Relaxed structures: Ta2Pd

In Ta2Pd, one Ta atom in 18 was replaced by Nb or Mo. All runs used one cell of 27 atoms, in which the atoms and the lattice relaxed.

Ta2Pd (Fmmm), relaxed in PBEsol:
{"group": "Fmmm", "cell": {"a": 3.621, "b": 4.258, "c": 12.791}, "sites": [["Pd", "4a", 0, 0, 0], ["Ta", "8i", 0, 0, 0.337]]}

Nb substituting for Ta in Ta2Pd (Fmmm), 1 in 18, relaxed in r2SCAN:
{"group": "Fmm2", "cell": {"a": 10.879, "b": 12.886, "c": 12.895}, "sites": [["Nb", "4a", 0, 0, 0.6629], ["Pd", "4a", 0, 0, 0], ["Pd", "8c", 0, 0.1668, 0.4993], ["Pd", "8d", 0.1675, 0, 0.4989], ["Pd", "16e", 0.1667, 0.1668, 0.0005], ["Ta", "4a", 0, 0, 0.3368], ["Ta", "8c", 0, 0.1668, 0.1635], ["Ta", "8c", 0, 0.1676, 0.8375], ["Ta", "8d", 0.1659, 0, 0.8366], ["Ta", "8d", 0.1668, 0, 0.1633], ["Ta", "16e", 0.1658, 0.1663, 0.6634], ["Ta", "16e", 0.1673, 0.1664, 0.3366]]}

Nb substituting for Ta in Ta2Pd (Fmmm), 1 in 18, relaxed in PBEsol:
{"group": "Fmm2", "cell": {"a": 10.855, "b": 12.77, "c": 12.801}, "sites": [["Nb", "4a", 0, 0, 0.6628], ["Pd", "4a", 0, 0, 0.0001], ["Pd", "8c", 0, 0.1667, 0.4994], ["Pd", "8d", 0.1673, 0, 0.4991], ["Pd", "16e", 0.1667, 0.1668, 0.0004], ["Ta", "4a", 0, 0, 0.3371], ["Ta", "8c", 0, 0.1668, 0.1631], ["Ta", "8c", 0, 0.1675, 0.8377], ["Ta", "8d", 0.166, 0, 0.837], ["Ta", "8d", 0.1669, 0, 0.1629], ["Ta", "16e", 0.1658, 0.1663, 0.663], ["Ta", "16e", 0.1673, 0.1664, 0.3369]]}

Mo substituting for Ta in Ta2Pd (Fmmm), 1 in 18, relaxed in r2SCAN:
{"group": "Fmm2", "cell": {"a": 10.844, "b": 12.857, "c": 12.895}, "sites": [["Mo", "4a", 0, 0, 0.6652], ["Pd", "4a", 0, 0, 0.0001], ["Pd", "8c", 0, 0.1653, 0.4982], ["Pd", "8d", 0.1672, 0, 0.4988], ["Pd", "16e", 0.1669, 0.1675, 0.0017], ["Ta", "4a", 0, 0, 0.3365], ["Ta", "8c", 0, 0.1668, 0.1636], ["Ta", "8c", 0, 0.1693, 0.8389], ["Ta", "8d", 0.163, 0, 0.836], ["Ta", "8d", 0.1668, 0, 0.1627], ["Ta", "16e", 0.1616, 0.1636, 0.6629], ["Ta", "16e", 0.1693, 0.1657, 0.3358]]}

Mo substituting for Ta in Ta2Pd (Fmmm), 1 in 18, relaxed in PBEsol:
{"group": "Fmm2", "cell": {"a": 10.821, "b": 12.735, "c": 12.81}, "sites": [["Mo", "4a", 0, 0, 0.665], ["Pd", "4a", 0, 0, 0.0002], ["Pd", "8c", 0, 0.1655, 0.4985], ["Pd", "8d", 0.1667, 0, 0.4993], ["Pd", "16e", 0.167, 0.1673, 0.0014], ["Ta", "4a", 0, 0, 0.3368], ["Ta", "8c", 0, 0.1668, 0.1631], ["Ta", "8c", 0, 0.1689, 0.839], ["Ta", "8d", 0.1636, 0, 0.8366], ["Ta", "8d", 0.1667, 0, 0.1624], ["Ta", "16e", 0.1619, 0.1637, 0.6624], ["Ta", "16e", 0.1689, 0.1658, 0.3362]]}
